Relaxed surfaces of ErPt (Pnma)

Miller indices refer to the conventional cell with roughly a = 6.9 Å, b = 4.5 Å, c = 5.5 Å. A slab's termination, or an adsorbate's site, needn't be the most stable one. Unless it was free, the lattice is the bulk crystal's, which may come from another functional.

A (101) slab (8 Er and 8 Pt atoms), relaxed in RPBE:
16
Lattice="4.515 0 0 0 9.0052 0 0 0 23.6889" pbc="T T F"
Er 1.129 6.456 7.882
Pt 3.386 4.968 8.736
Er 1.129 2.983 8.911
Pt 1.129 8.924 9.265
Pt 3.386 1.561 10.082
Er 3.386 7.498 10.409
Pt 1.129 5.468 10.534
Er 3.386 3.925 11.679
Er 1.129 0.979 12.01
Pt 3.386 8.442 13.154
Er 1.129 6.412 13.28
Pt 1.129 3.344 13.607
Pt 3.386 4.986 14.424
Er 3.386 1.921 14.778
Pt 1.129 8.941 14.952
Er 3.386 7.453 15.806

A (101) slab with S added as an adsorbate (16 Er, 16 Pt and 1 S atoms), relaxed in RPBE with the first 16 atoms held:
33
Lattice="-9.0301 0 0 -4.515 -9.0052 0 0 0 23.6889" pbc="T T F"
Er -7.901 -2.549 6.632
Er -3.386 -2.549 6.632
Pt -10.159 -4.037 7.486
Pt -5.644 -4.037 7.486
Er -7.901 -6.022 7.661
Er -3.386 -6.022 7.661
Pt -7.901 -0.081 8.015
Pt -3.386 -0.081 8.015
Pt -10.159 -7.444 8.832
Pt -5.644 -7.444 8.832
Er -5.644 -1.508 9.159
Er -1.129 -1.508 9.159
Pt -7.901 -3.537 9.284
Pt -3.386 -3.537 9.284
Er -10.159 -5.08 10.429
Er -5.644 -5.08 10.429
Er -12.416 -8.057 10.777
Er -7.901 -8.044 10.779
Pt -5.639 -0.573 11.924
Pt -1.134 -0.573 11.924
Er -7.901 -2.571 12.027
Er -3.386 -2.578 12.013
Pt -7.901 -5.653 12.362
Pt -3.386 -5.688 12.37
Pt -10.167 -4.031 13.146
Pt -5.636 -4.031 13.146
Er -10.151 -7.102 13.535
Er -5.652 -7.102 13.535
Pt -7.901 -0.076 13.724
Pt -3.386 -0.028 13.669
Er -5.607 -1.611 14.668
Er -1.166 -1.611 14.668
S -3.386 -1.103 16.025

A (101) slab with S added as an adsorbate (16 Er, 16 Pt and 1 S atoms), relaxed in RPBE with the first 16 atoms held:
33
Lattice="-9.0301 0 0 -4.515 -9.0052 0 0 0 23.6889" pbc="T T F"
Er -7.901 -2.549 6.632
Er -3.386 -2.549 6.632
Pt -10.159 -4.037 7.486
Pt -5.644 -4.037 7.486
Er -7.901 -6.022 7.661
Er -3.386 -6.022 7.661
Pt -7.901 -0.081 8.015
Pt -3.386 -0.081 8.015
Pt -10.159 -7.444 8.832
Pt -5.644 -7.444 8.832
Er -5.644 -1.508 9.159
Er -1.129 -1.508 9.159
Pt -7.901 -3.537 9.284
Pt -3.386 -3.537 9.284
Er -10.159 -5.08 10.429
Er -5.644 -5.08 10.429
Er -12.41 -8.034 10.766
Er -7.908 -8.034 10.766
Pt -1.129 -0.58 11.844
Pt -5.644 -0.538 11.942
Er -7.876 -2.57 12.027
Er -3.412 -2.57 12.027
Pt -7.894 -5.656 12.35
Pt -3.393 -5.656 12.35
Pt -10.159 -3.99 13.128
Pt -5.644 -4.006 13.178
Er -5.644 -7.042 13.537
Pt -7.971 -0.068 13.612
Pt -3.316 -0.068 13.612
Er -10.159 -7.021 13.744
Er -1.129 -1.557 14.539
Er -5.644 -1.362 14.712
S -10.159 -8.191 16.08
